Relaxed structures: I-42d AgGaTe2(110) on I-42d AgAlTe2(110)

1 cell of AgGaTe2(110) on 1 of AgAlTe2(110), with [1-11] along [1-11]; the film is strained by +0.3% and −0.3% in the plane and +0.1% along its normal. The learned potential PET-MAD placed the film on the substrate, for up to three pairs of terminations. DFT then relaxed up to 6 Å on each side of the interface, with the rest of the substrate held and the rest of the film rigid, and the same atoms of each slab alone.

The strained slab of I-42d AgGaTe2(110) alone (10 Ag, 10 Ga and 20 Te atoms), relaxed in r2SCAN+rVV10:
40
Lattice="7.5008 0 0 -2.1458 7.1874 0 0 0 34.56" pbc="T T F"
Te 3.742 2.567 6.654
Te -1.019 6.408 7.289
Ga 3.414 0.374 7.826
Ag 5.853 3.719 7.896
Ag 2.955 3.31 9.189
Te 2.821 6.199 9.389
Ga 5.278 7.168 9.47
Te 0.172 2.603 9.591
Te -1.007 6.208 11.606
Ga -1.028 3.576 11.708
Ag 1.604 7.155 11.7
Te 3.963 2.744 11.754
Te 0.205 2.73 13.858
Ga 2.702 3.566 13.937
Ag -2.127 7.163 13.93
Te 2.784 6.196 14.015
Te 3.866 2.603 16.093
Ag -1.048 3.574 16.172
Te -0.871 6.33 16.25
Ga 1.627 7.161 16.174
Te 2.883 6.324 18.333
Ag 2.696 3.569 18.405
Ga -2.121 7.16 18.411
Te 0.106 2.602 18.489
Ga -1.051 3.568 20.649
Te -0.958 6.197 20.568
Ag 1.63 7.168 20.647
Te 3.952 2.736 20.724
Te 0.205 2.73 22.807
Ga 2.702 3.566 22.886
Ag -2.127 7.163 22.88
Te 2.784 6.196 22.964
Te 3.922 2.598 24.997
Ga 1.549 7.165 25.098
Te -0.907 6.194 25.186
Ag -0.825 3.307 25.353
Ag 2.094 3.707 26.7
Ga 7.174 0.356 26.764
Te 2.739 6.408 27.299
Te -0.051 2.572 27.915
